Relaxed structures from a DFT study of Cr on Si's site in SiC (P63mc)

They can include metastable forms and reference structures, such as a clean host or a free molecule. Learned potentials proposed many of the starting structures, and made any amorphous part.

A periodic cell (C80CrSi79, net moment 2 μB), relaxed in HSE06:
160
Lattice="-6.1558 10.6622 0 7.6948 -2.6655 -10.0772 -12.3116 -5.3311 0" pbc="T T T"
Si -0.014 -5.335 -10.075
Si 1.536 -2.654 -10.074
Si 4.621 -2.652 -10.074
Si -4.627 2.655 -10.075
Si -1.53 2.657 -10.074
Si 0.014 5.328 -10.074
C -6.156 -5.329 -8.188
C -3.08 -5.331 -8.188
C -7.695 -2.666 -8.188
C -4.616 -2.665 -8.189
C -1.539 -2.666 -8.189
C 1.538 -2.662 -8.187
C 4.618 -2.661 -8.187
C -9.232 -0.001 -8.188
C -6.156 -0.002 -8.188
C -3.077 0.001 -8.189
C 0.001 0.001 -8.188
C 3.078 0.001 -8.189
C -10.773 2.665 -8.188
C -7.696 2.665 -8.189
C -4.62 2.662 -8.187
C -1.536 2.663 -8.187
C 1.54 2.666 -8.188
C -6.16 5.33 -8.187
C 0.005 5.33 -8.186
C -3.078 5.331 -8.149
Si -4.618 -6.22 -7.558
Si -6.155 -3.553 -7.558
Si -3.078 -3.554 -7.559
Si 0 -3.554 -7.559
Si -7.694 -0.889 -7.557
Si -4.616 -0.888 -7.558
Si -1.538 -0.888 -7.559
Si 1.539 -0.887 -7.556
Si 4.617 -0.886 -7.557
Si -9.234 1.776 -7.557
Si -6.158 1.775 -7.557
Si -3.078 1.778 -7.559
Si 0.002 1.776 -7.556
Si 3.078 1.777 -7.558
Si -7.698 4.442 -7.557
Si -4.622 4.439 -7.557
Si -1.533 4.44 -7.556
Si 1.542 4.442 -7.556
Si -3.078 7.114 -7.556
Si 0 7.108 -7.557
C -7.696 -6.219 -5.663
C -9.235 -3.555 -5.664
C -6.155 -3.553 -5.662
C -3.078 -3.554 -5.663
C -10.771 -0.889 -5.661
C -7.695 -0.889 -5.663
C -4.616 -0.888 -5.663
C -1.539 -0.888 -5.664
C 1.538 -0.888 -5.661
C -12.312 1.777 -5.662
C -9.234 1.777 -5.662
C -6.157 1.777 -5.664
C -3.078 1.779 -5.664
C 0.001 1.776 -5.661
C -10.773 4.442 -5.663
C -7.695 4.442 -5.664
C -4.62 4.441 -5.66
C -1.535 4.441 -5.659
C -6.154 7.107 -5.665
C -3.078 7.112 -5.659
Si -6.157 -5.332 -5.042
Si -7.697 -2.666 -5.042
Si -4.616 -2.665 -5.04
Si -1.537 -2.666 -5.043
Si -12.31 0 -5.038
Si -9.233 0 -5.038
Si -6.156 0.001 -5.042
Si -3.077 0.002 -5.043
Si 0 0 -5.038
Si 3.077 0 -5.039
Si -10.773 2.666 -5.039
Si -7.695 2.665 -5.039
Si -4.618 2.665 -5.039
Si -1.538 2.665 -5.038
Si 1.539 2.665 -5.038
Si -9.233 5.33 -5.042
Si -6.157 5.331 -5.039
Si -3.078 5.331 -5.043
Si -4.617 7.997 -5.038
Si -1.539 7.998 -5.038
C -7.699 -2.668 -3.155
C -6.156 0.004 -3.155
C -3.077 0.005 -3.155
C -7.694 2.666 -3.151
C -4.617 2.666 -3.15
C -12.315 5.329 -3.155
C -9.23 5.329 -3.155
C -6.156 5.331 -3.15
C -3.078 5.331 -3.152
C -7.691 7.995 -3.155
C -9.235 -5.332 -3.15
C -10.774 -2.666 -3.15
C -4.617 -2.665 -3.142
C -12.311 0.001 -3.149
C -9.233 0 -3.149
C -0.001 0 -3.149
C -13.85 2.665 -3.15
C -10.772 2.666 -3.149
C -1.539 2.666 -3.15
C -4.616 7.996 -3.15
Si -10.774 -4.443 -2.519
Si -7.696 -4.443 -2.52
Si -12.312 -1.776 -2.519
Si -9.236 -1.778 -2.519
Si -6.166 -1.771 -2.528
Si -3.067 -1.771 -2.528
Si -13.851 0.888 -2.52
Si -10.772 0.889 -2.518
Si -7.695 0.89 -2.519
Si -4.617 0.889 -2.52
Si -1.539 0.891 -2.519
Si -15.389 3.553 -2.519
Si -12.313 3.553 -2.519
Si -9.232 3.554 -2.519
Si -6.156 3.554 -2.519
Si -3.078 3.555 -2.52
Si -10.773 6.208 -2.528
Si -7.694 6.22 -2.52
Si -4.616 6.219 -2.52
Si -6.154 8.885 -2.519
C -10.774 -4.443 -0.624
C -12.313 -1.774 -0.624
C -9.245 -1.778 -0.624
C -6.214 -1.745 -0.647
C -13.852 0.886 -0.625
C -10.773 0.889 -0.624
C -7.698 0.895 -0.624
C -4.617 0.892 -0.625
C -1.534 0.898 -0.624
C -12.316 3.545 -0.624
C -9.229 3.548 -0.624
C -15.388 3.552 -0.624
C -6.155 3.555 -0.624
C -3.078 3.555 -0.625
C -13.855 6.217 -0.625
C -10.773 6.153 -0.647
C -7.691 6.218 -0.625
C -4.615 6.219 -0.624
C -9.175 8.919 -0.647
C -6.145 8.885 -0.624
Si -13.85 -2.66 0
Si -10.779 -2.666 0
Si -12.311 0.001 -0.001
Si -9.234 0 -0.001
Si 0 0 -0.001
Si -16.923 2.664 0
Si -13.852 2.661 0
Si -10.772 2.665 -0.001
Si -7.693 2.667 0.001
Si -4.617 2.668 -0.001
Si -15.393 5.329 -0.001
Si -6.153 5.33 -0.001
Si -3.078 5.33 -0.001
Cr -10.772 7.997 -0.032

A periodic cell (C80CrSi79, charge -2, net moment 4 μB), relaxed in HSE06:
160
Lattice="-6.1558 10.6622 0 7.6948 -2.6655 -10.0772 -12.3116 -5.3311 0" pbc="T T T"
C -6.157 -5.325 -8.185
C -3.084 -5.332 -8.187
C -7.696 -2.667 -8.186
C -4.617 -2.663 -8.188
C -1.538 -2.666 -8.189
C 1.538 -2.663 -8.19
C 4.62 -2.661 -8.188
C -9.229 -0.002 -8.186
C -6.157 -0.004 -8.186
C -3.077 0.002 -8.188
C 0.003 0.002 -8.185
C 3.076 -0.001 -8.19
C -10.773 2.665 -8.188
C -7.696 2.665 -8.191
C -4.62 2.662 -8.192
C -1.536 2.664 -8.189
C 1.539 2.667 -8.189
C -6.161 5.33 -8.193
C 0.006 5.332 -8.187
C -3.077 5.332 -8.059
Si -4.62 -6.221 -7.558
Si -6.154 -3.552 -7.554
Si -3.077 -3.553 -7.558
Si 0.008 -3.559 -7.566
Si -7.695 -0.889 -7.555
Si -4.614 -0.886 -7.557
Si -1.536 -0.887 -7.562
Si 1.537 -0.896 -7.561
Si 4.615 -0.895 -7.562
Si -9.234 1.778 -7.56
Si -6.15 1.781 -7.564
Si -3.077 1.788 -7.565
Si -0.007 1.78 -7.56
Si 3.073 1.774 -7.561
Si -7.69 4.446 -7.565
Si 1.535 4.446 -7.56
Si -4.602 4.451 -7.566
Si -1.552 4.452 -7.563
Si -3.077 7.091 -7.564
Si -0.006 7.105 -7.562
C -7.697 -6.218 -5.666
C -9.237 -3.556 -5.667
C -6.154 -3.551 -5.66
C -3.079 -3.553 -5.662
C -10.768 -0.889 -5.66
C -7.694 -0.89 -5.662
C -4.615 -0.889 -5.662
C -1.539 -0.888 -5.666
C 1.537 -0.888 -5.662
C -12.312 1.777 -5.66
C -9.234 1.777 -5.662
C -6.158 1.777 -5.669
C -3.078 1.783 -5.667
C 0.001 1.776 -5.661
C -10.775 4.442 -5.664
C -7.696 4.441 -5.669
C -4.63 4.435 -5.652
C -6.151 7.105 -5.667
C -1.523 4.436 -5.648
C -3.077 7.124 -5.65
Si -3.078 5.331 -5.057
Si -6.161 -5.332 -5.04
Si -7.699 -2.669 -5.039
Si -4.615 -2.664 -5.014
Si -1.533 -2.668 -5.042
Si -12.311 -0.002 -5.035
Si -9.232 -0.001 -5.035
Si -6.154 0.004 -5.041
Si -3.077 0.008 -5.042
Si -0.001 -0.001 -5.037
Si 3.075 -0.002 -5.04
Si -10.775 2.666 -5.036
Si -7.693 2.667 -5.04
Si -4.619 2.669 -5.039
Si -1.537 2.669 -5.036
Si 1.537 2.665 -5.038
Si -9.231 5.33 -5.042
Si -6.155 5.327 -5.039
Si -4.614 7.996 -5.037
Si -1.542 7.998 -5.036
C -9.238 -5.333 -3.151
C -7.706 -2.671 -3.165
C -6.155 0.009 -3.165
C -3.077 0.011 -3.165
C -7.693 2.666 -3.153
C -12.321 5.325 -3.165
C -9.225 5.328 -3.166
C -3.077 5.331 -3.154
C -7.685 7.993 -3.166
C -10.777 -2.666 -3.15
C -4.616 -2.665 -3.124
C -12.307 0.004 -3.144
C -9.231 0 -3.146
C -0.004 -0.001 -3.147
C -13.848 2.665 -3.147
C -10.77 2.668 -3.146
C -4.617 2.665 -3.149
C -1.539 2.666 -3.147
C -6.156 5.332 -3.149
C -4.617 7.997 -3.147
Si -10.776 -4.444 -2.516
Si -7.694 -4.442 -2.52
Si -12.314 -1.775 -2.516
Si -9.235 -1.781 -2.509
Si -6.181 -1.764 -2.504
Si -3.051 -1.761 -2.505
Si -13.853 0.887 -2.519
Si -10.769 0.892 -2.512
Si -7.689 0.891 -2.509
Si -4.616 0.885 -2.519
Si -1.543 0.891 -2.508
Si -15.388 3.552 -2.517
Si -12.313 3.556 -2.508
Si -9.228 3.559 -2.509
Si -6.155 3.555 -2.518
Si -3.08 3.555 -2.52
Si -10.773 6.192 -2.504
Si -7.697 6.223 -2.519
Si -4.616 6.218 -2.52
Si -6.156 8.881 -2.508
C -6.32 -1.688 -0.685
C -10.776 6.034 -0.685
C -9.065 8.982 -0.684
C -10.776 -4.443 -0.622
C -12.319 -1.765 -0.622
C -9.271 -1.783 -0.619
C -13.858 0.878 -0.623
C -10.772 0.892 -0.62
C -7.7 0.912 -0.618
C -4.616 0.891 -0.629
C -1.526 0.924 -0.617
C -12.331 3.525 -0.618
C -9.214 3.54 -0.619
C -15.379 3.55 -0.622
C -6.153 3.556 -0.623
C -3.083 3.554 -0.623
C -13.857 6.215 -0.631
C -7.69 6.22 -0.629
C -4.613 6.218 -0.623
C -6.119 8.879 -0.617
Si -13.85 -2.654 0
Si -10.787 -2.664 -0.001
Si -7.693 -2.655 -0.015
Si -12.309 0.005 -0.002
Si -9.228 -0.002 -0.005
Si -6.162 -0.015 -0.013
Si -3.068 -0.008 -0.012
Si -0.005 -0.003 -0.004
Si -16.915 2.666 -0.001
Si -13.85 2.653 0
Si -10.768 2.674 -0.005
Si -7.695 2.666 -0.001
Si -4.62 2.657 -0.006
Si -15.385 5.333 -0.006
Si -12.301 5.328 -0.014
Si -9.248 5.335 -0.013
Si -6.162 5.335 -0.006
Si -3.082 5.325 -0.001
Cr -10.768 8 -0.025
Si -7.696 8.009 -0.011

A periodic cell (C80CrSi79, charge -1, net moment 3 μB), relaxed in HSE06:
160
Lattice="-6.1558 10.6622 0 7.6948 -2.6655 -10.0772 -12.3116 -5.3311 0" pbc="T T T"
Si -0.002 -5.33 -10.073
Si -4.619 -2.665 -10.059
Si 1.538 -2.666 -10.076
Si -4.616 2.663 -10.074
C -6.157 -5.344 -8.199
C -3.078 -5.337 -8.197
C -7.702 -2.665 -8.196
C -4.621 -2.665 -8.161
C -1.531 -2.661 -8.198
C 1.542 -2.664 -8.187
C 4.617 -2.669 -8.189
C -9.232 -0.002 -8.189
C -6.159 0.003 -8.195
C -3.067 0.007 -8.2
C 0.004 0.002 -8.19
C 3.08 -0.001 -8.187
C -10.771 2.663 -8.19
C -7.696 2.665 -8.189
C -4.618 2.663 -8.185
C -1.536 2.668 -8.189
C 1.538 2.666 -8.191
C -6.158 5.331 -8.184
C -3.078 5.329 -8.191
C 0.003 5.33 -8.188
Si -4.618 -6.22 -7.557
Si -3.061 -3.561 -7.554
Si 0.002 -3.552 -7.553
Si -7.691 -0.892 -7.556
Si -1.537 -0.886 -7.559
Si 1.541 -0.888 -7.556
Si 4.617 -0.896 -7.551
Si -9.233 1.775 -7.557
Si -6.158 1.776 -7.553
Si -3.073 1.781 -7.551
Si 0 1.779 -7.557
Si 3.075 1.777 -7.554
Si -7.698 4.441 -7.553
Si -4.617 4.441 -7.556
Si -1.537 4.444 -7.558
Si 1.54 4.442 -7.557
Si -3.077 7.104 -7.558
Si 0.001 7.107 -7.557
Si -6.179 -3.575 -7.547
Si -4.609 -0.863 -7.549
C -7.712 -6.258 -5.659
C -6.291 -3.654 -5.702
C -9.263 -3.555 -5.661
C -2.982 -3.598 -5.7
C -10.771 -0.889 -5.661
C -7.691 -0.894 -5.661
C -1.533 -0.88 -5.667
C 1.539 -0.89 -5.662
C -4.59 -0.743 -5.7
C -12.308 1.775 -5.662
C -9.233 1.773 -5.662
C -6.166 1.79 -5.661
C -3.057 1.808 -5.659
C -0.005 1.781 -5.662
C -10.777 4.437 -5.665
C -7.694 4.433 -5.661
C -4.618 4.442 -5.662
C -1.532 4.453 -5.662
C -6.137 7.113 -5.661
C -3.077 7.096 -5.662
Cr -4.642 -2.66 -5.097
Si -6.177 -5.347 -5.042
Si -7.709 -2.685 -5.042
Si -1.538 -2.664 -5.047
Si -12.307 0.004 -5.039
Si -9.227 -0.004 -5.039
Si -6.145 0.011 -5.043
Si -3.073 0.02 -5.044
Si -0.001 0.001 -5.043
Si 3.078 -0.005 -5.042
Si -10.771 2.667 -5.04
Si -7.696 2.668 -5.039
Si -4.615 2.665 -5.042
Si -1.534 2.68 -5.038
Si 1.528 2.665 -5.037
Si -9.235 5.338 -5.046
Si -6.159 5.334 -5.043
Si -3.08 5.327 -5.04
Si -4.61 7.995 -5.041
Si -1.544 7.98 -5.038
C -9.235 -5.333 -3.15
C 0 0.001 -3.152
C -4.618 2.666 -3.15
C -9.238 5.332 -3.152
C -6.159 5.332 -3.152
C -7.695 8 -3.152
C -4.616 7.997 -3.151
C -10.777 -2.664 -3.147
C -7.702 -2.668 -3.147
C -4.625 -2.664 -3.079
C -12.311 0.001 -3.148
C -9.234 -0.001 -3.148
C -6.158 0.002 -3.148
C -3.075 0.008 -3.15
C -13.852 2.658 -3.147
C -10.773 2.664 -3.149
C -7.697 2.666 -3.149
C -1.536 2.67 -3.147
C -12.319 5.322 -3.148
C -3.079 5.329 -3.149
Si -10.773 -4.444 -2.521
Si -7.693 -4.444 -2.52
Si -12.312 -1.775 -2.514
Si -9.233 -1.779 -2.518
Si -6.154 -1.782 -2.516
Si -3.091 -1.778 -2.53
Si -13.851 0.885 -2.515
Si -10.772 0.889 -2.516
Si -7.692 0.889 -2.521
Si -4.616 0.885 -2.522
Si -1.54 0.888 -2.521
Si -15.389 3.553 -2.52
Si -12.314 3.553 -2.518
Si -9.234 3.56 -2.522
Si -6.157 3.555 -2.522
Si -3.08 3.552 -2.519
Si -10.782 6.228 -2.525
Si -7.702 6.224 -2.525
Si -4.62 6.22 -2.522
Si -6.159 8.884 -2.523
C -10.772 -4.444 -0.627
C -12.312 -1.775 -0.619
C -9.236 -1.777 -0.623
C -6.164 -1.773 -0.614
C -13.851 0.886 -0.62
C -10.775 0.888 -0.62
C -7.693 0.891 -0.626
C -4.616 0.887 -0.623
C -1.537 0.887 -0.627
C -15.39 3.554 -0.626
C -12.312 3.551 -0.623
C -9.231 3.555 -0.628
C -6.154 3.555 -0.625
C -3.078 3.552 -0.625
C -13.85 6.219 -0.621
C -10.774 6.21 -0.618
C -7.696 6.221 -0.627
C -4.619 6.22 -0.628
C -9.227 8.889 -0.62
C -6.153 8.885 -0.626
Si -10.773 -2.668 -0.001
Si -9.231 0.002 -0.002
Si -3.076 -0.003 -0.001
Si 0.001 -0.001 -0.002
Si -13.852 2.665 0
Si -10.769 2.668 -0.002
Si -7.694 2.667 -0.002
Si -4.616 2.664 0.001
Si -1.539 2.661 -0.002
Si -15.389 5.331 0
Si -9.235 5.332 -0.001
Si -6.158 5.332 -0.003
Si -3.081 5.33 -0.001
Si -10.772 7.995 -0.01
Si -7.695 7.999 -0.002
Si -4.616 7.996 -0.001

A periodic cell (C80CrSi79, net moment 2 μB), relaxed in HSE06:
160
Lattice="-6.1558 10.6622 0 7.6948 -2.6655 -10.0772 -12.3116 -5.3311 0" pbc="T T T"
C -6.157 -5.335 -8.194
C -3.079 -5.335 -8.194
C -7.7 -2.664 -8.195
C -4.618 -2.665 -8.181
C -1.535 -2.663 -8.194
C 1.54 -2.665 -8.189
C 4.617 -2.666 -8.189
C -9.235 0 -8.19
C -6.16 0.002 -8.194
C -3.075 0.003 -8.194
C 0.001 0.001 -8.189
C 3.078 0 -8.189
C -10.773 2.665 -8.19
C -7.696 2.665 -8.19
C -4.618 2.665 -8.188
C -1.539 2.667 -8.189
C 1.537 2.666 -8.19
C -6.157 5.331 -8.188
C -3.079 5.331 -8.191
C 0 5.331 -8.189
Si -4.618 -6.22 -7.56
Si -6.167 -3.56 -7.567
Si -3.068 -3.56 -7.567
Si 0.002 -3.553 -7.558
Si -7.696 -0.888 -7.56
Si -4.617 -0.876 -7.567
Si -1.538 -0.888 -7.56
Si 1.539 -0.888 -7.558
Si 4.616 -0.89 -7.558
Si -9.235 1.777 -7.559
Si -6.158 1.777 -7.558
Si -3.077 1.779 -7.558
Si -0.001 1.778 -7.558
Si 3.075 1.778 -7.559
Si -7.696 4.441 -7.558
Si -4.617 4.443 -7.559
Si -1.539 4.444 -7.559
Si 1.538 4.443 -7.559
Si -3.078 7.107 -7.559
Si 0 7.108 -7.559
C -7.7 -6.229 -5.663
C -9.245 -3.553 -5.664
C -6.215 -3.588 -5.686
C -3.02 -3.586 -5.686
C -10.775 -0.888 -5.663
C -7.7 -0.887 -5.664
C -1.535 -0.886 -5.664
C 1.54 -0.888 -5.664
C -4.617 -0.822 -5.686
C -12.312 1.776 -5.664
C -9.235 1.777 -5.664
C -6.161 1.783 -5.663
C -3.073 1.786 -5.663
C -0.002 1.779 -5.664
C -10.773 4.439 -5.664
C -7.692 4.436 -5.663
C -4.617 4.442 -5.664
C -1.539 4.445 -5.664
C -6.145 7.109 -5.663
C -3.077 7.105 -5.664
Cr -4.618 -2.665 -5.071
Si -6.161 -5.344 -5.036
Si -7.709 -2.662 -5.036
Si -1.525 -2.662 -5.037
Si -9.238 0.001 -5.04
Si -6.166 0.008 -5.036
Si -3.069 0.01 -5.037
Si 0.003 0.002 -5.041
Si 3.077 0 -5.041
Si -10.774 2.663 -5.04
Si -7.697 2.665 -5.039
Si -4.618 2.666 -5.041
Si -1.538 2.671 -5.04
Si 1.533 2.667 -5.039
Si -9.231 5.319 -5.036
Si -6.156 5.331 -5.041
Si -3.079 5.33 -5.041
Si -0.001 5.332 -5.04
Si -4.611 7.997 -5.04
Si -1.54 7.991 -5.04
C -9.234 -5.331 -3.151
C -10.775 -2.665 -3.15
C -12.312 0 -3.151
C -9.235 0 -3.15
C 0.001 0.001 -3.151
C -13.851 2.664 -3.15
C -10.773 2.665 -3.15
C -7.696 2.665 -3.15
C -4.618 2.665 -3.151
C -1.539 2.667 -3.15
C -6.157 5.331 -3.152
C -3.079 5.331 -3.151
C -4.615 7.997 -3.151
C -7.7 -2.665 -3.149
C -4.617 -2.665 -3.111
C -6.159 0.003 -3.149
C -3.076 0.003 -3.149
C -12.314 5.327 -3.149
C -9.233 5.328 -3.149
C -7.691 7.998 -3.149
Si -10.773 -4.442 -2.521
Si -7.695 -4.442 -2.519
Si -12.313 -1.776 -2.519
Si -9.237 -1.777 -2.518
Si -6.162 -1.774 -2.518
Si -3.073 -1.774 -2.519
Si -13.852 0.887 -2.52
Si -10.774 0.889 -2.519
Si -7.696 0.89 -2.518
Si -4.617 0.889 -2.52
Si -1.537 0.891 -2.519
Si -15.389 3.554 -2.521
Si -12.313 3.552 -2.518
Si -9.233 3.553 -2.518
Si -6.157 3.554 -2.52
Si -3.079 3.554 -2.521
Si -10.773 6.213 -2.518
Si -7.695 6.22 -2.52
Si -4.618 6.22 -2.521
Si -6.153 8.886 -2.519
C -10.773 -4.443 -0.627
C -12.313 -1.777 -0.624
C -9.236 -1.777 -0.625
C -6.16 -1.775 -0.621
C -13.852 0.888 -0.625
C -10.774 0.889 -0.624
C -7.695 0.89 -0.625
C -4.617 0.888 -0.625
C -1.538 0.888 -0.626
C -15.391 3.555 -0.627
C -12.313 3.553 -0.625
C -9.233 3.554 -0.625
C -6.156 3.554 -0.625
C -3.079 3.554 -0.626
C -13.851 6.22 -0.624
C -10.774 6.216 -0.621
C -7.696 6.22 -0.625
C -4.619 6.22 -0.627
C -9.231 8.887 -0.621
C -6.155 8.886 -0.625
Si -10.774 -2.667 -0.004
Si -7.697 -2.665 0
Si -12.313 0 -0.001
Si -9.233 0.001 -0.003
Si -6.156 0.001 0
Si -3.077 0.001 -0.001
Si 0 0 -0.002
Si -13.853 2.666 -0.004
Si -10.772 2.667 -0.003
Si -7.695 2.666 -0.001
Si -4.617 2.666 -0.002
Si -1.54 2.664 -0.004
Si -15.39 5.331 -0.002
Si -12.313 5.33 0
Si -9.234 5.331 -0.001
Si -6.157 5.332 -0.002
Si -3.081 5.332 -0.005
Si -10.773 7.997 -0.005
Si -7.694 7.997 -0.001
Si -4.617 7.997 -0.002

A periodic cell (C80CrSi79, charge -1, net moment 3 μB), relaxed in HSE06:
160
Lattice="-6.1558 10.6622 0 7.6948 -2.6655 -10.0772 -12.3116 -5.3311 0" pbc="T T T"
C -6.157 -5.327 -8.186
C -3.084 -5.331 -8.187
C -7.694 -2.667 -8.188
C -4.617 -2.663 -8.189
C -1.54 -2.665 -8.189
C 1.538 -2.663 -8.189
C 4.622 -2.661 -8.188
C -9.227 -0.002 -8.187
C -6.155 -0.002 -8.187
C -3.077 0.003 -8.189
C 0.001 0.003 -8.189
C 3.077 -0.002 -8.19
C -10.772 2.665 -8.189
C -7.696 2.665 -8.191
C -4.62 2.667 -8.193
C -1.537 2.67 -8.191
C 1.54 2.666 -8.19
C -6.166 5.331 -8.191
C 0.012 5.333 -8.188
C -3.076 5.338 -8.12
Si -4.619 -6.221 -7.558
Si -6.154 -3.552 -7.555
Si -3.079 -3.553 -7.557
Si 0.002 -3.557 -7.563
Si -7.693 -0.889 -7.556
Si -4.614 -0.886 -7.557
Si -1.538 -0.887 -7.561
Si 1.537 -0.891 -7.56
Si 4.616 -0.89 -7.56
Si -9.233 1.776 -7.559
Si -6.153 1.78 -7.562
Si -3.078 1.786 -7.565
Si -0.004 1.78 -7.561
Si 3.076 1.774 -7.561
Si -7.695 4.444 -7.561
Si 1.541 4.444 -7.558
Si -4.611 4.453 -7.57
Si -1.542 4.455 -7.566
Si -3.076 7.104 -7.557
Si 0 7.106 -7.56
C -7.697 -6.219 -5.666
C -9.237 -3.557 -5.667
C -6.154 -3.552 -5.659
C -3.079 -3.553 -5.661
C -10.769 -0.89 -5.662
C -7.694 -0.89 -5.663
C -4.616 -0.888 -5.661
C -1.539 -0.889 -5.666
C 1.537 -0.889 -5.664
C -12.311 1.777 -5.662
C -9.234 1.776 -5.663
C -6.157 1.776 -5.667
C -3.078 1.781 -5.668
C 0 1.776 -5.664
C -10.774 4.442 -5.664
C -7.697 4.441 -5.666
C -4.624 4.438 -5.66
C -1.53 4.439 -5.658
C -6.153 7.105 -5.667
C -3.077 7.116 -5.655
Si -3.078 5.329 -5.05
Si -6.159 -5.332 -5.041
Si -7.699 -2.669 -5.041
Si -4.615 -2.662 -5.022
Si -1.534 -2.668 -5.043
Si -9.233 -0.002 -5.037
Si -6.156 0.002 -5.04
Si -3.076 0.005 -5.042
Si -0.001 -0.001 -5.039
Si 3.075 -0.002 -5.041
Si -10.774 2.665 -5.038
Si -7.695 2.665 -5.041
Si -4.619 2.667 -5.041
Si -1.538 2.668 -5.04
Si 1.537 2.664 -5.04
Si -9.232 5.33 -5.042
Si -6.155 5.328 -5.041
Si 0.001 5.329 -5.039
Si -4.616 7.996 -5.039
Si -1.54 7.997 -5.039
C -9.237 -5.334 -3.152
C -10.778 -2.667 -3.152
C -7.707 -2.672 -3.162
C -6.158 0.004 -3.158
C -3.075 0.006 -3.159
C -13.849 2.664 -3.15
C -7.695 2.665 -3.153
C -4.617 2.662 -3.15
C -1.539 2.666 -3.151
C -12.319 5.327 -3.16
C -9.229 5.329 -3.16
C -6.155 5.329 -3.151
C -3.077 5.329 -3.154
C -7.683 7.991 -3.163
C -4.614 7.994 -3.151
C -4.616 -2.661 -3.125
C -12.31 0.001 -3.148
C -9.234 -0.001 -3.148
C -0.001 -0.002 -3.149
C -10.772 2.667 -3.149
Si -10.775 -4.444 -2.518
Si -7.697 -4.444 -2.521
Si -12.315 -1.776 -2.519
Si -9.24 -1.781 -2.513
Si -6.183 -1.771 -2.512
Si -3.048 -1.767 -2.51
Si -13.852 0.886 -2.52
Si -10.772 0.89 -2.517
Si -7.694 0.889 -2.516
Si -4.616 0.882 -2.519
Si -1.539 0.89 -2.516
Si -15.388 3.551 -2.519
Si -12.313 3.554 -2.515
Si -9.231 3.556 -2.517
Si -6.155 3.552 -2.52
Si -3.08 3.552 -2.521
Si -10.775 6.202 -2.517
Si -7.694 6.22 -2.521
Si -4.615 6.217 -2.521
Si -6.151 8.881 -2.513
C -6.298 -1.728 -0.663
C -10.78 6.116 -0.663
C -9.08 8.951 -0.665
C -10.774 -4.442 -0.624
C -12.321 -1.769 -0.624
C -9.273 -1.781 -0.622
C -13.855 0.882 -0.624
C -10.775 0.893 -0.623
C -7.704 0.903 -0.623
C -4.616 0.88 -0.624
C -1.525 0.913 -0.622
C -12.321 3.539 -0.622
C -9.225 3.549 -0.623
C -15.378 3.551 -0.624
C -6.154 3.552 -0.625
C -3.083 3.551 -0.625
C -13.86 6.218 -0.63
C -7.687 6.221 -0.628
C -4.612 6.216 -0.625
C -6.115 8.88 -0.621
Cr -10.766 8.021 -0.06
Si -13.851 -2.656 0
Si -10.79 -2.665 -0.001
Si -7.716 -2.661 -0.007
Si -12.312 0.004 -0.002
Si -9.238 -0.003 -0.004
Si -6.173 -0.005 -0.006
Si -3.055 0.001 -0.005
Si -16.91 2.664 -0.001
Si -13.848 2.658 -0.001
Si -10.772 2.672 -0.003
Si -7.697 2.668 -0.002
Si -4.619 2.656 -0.004
Si -15.389 5.33 -0.005
Si -12.312 5.331 -0.009
Si -9.238 5.336 -0.009
Si -6.156 5.331 -0.005
Si -3.079 5.326 -0.001
Si -7.671 8.006 -0.005
Si -6.153 10.658 -0.004
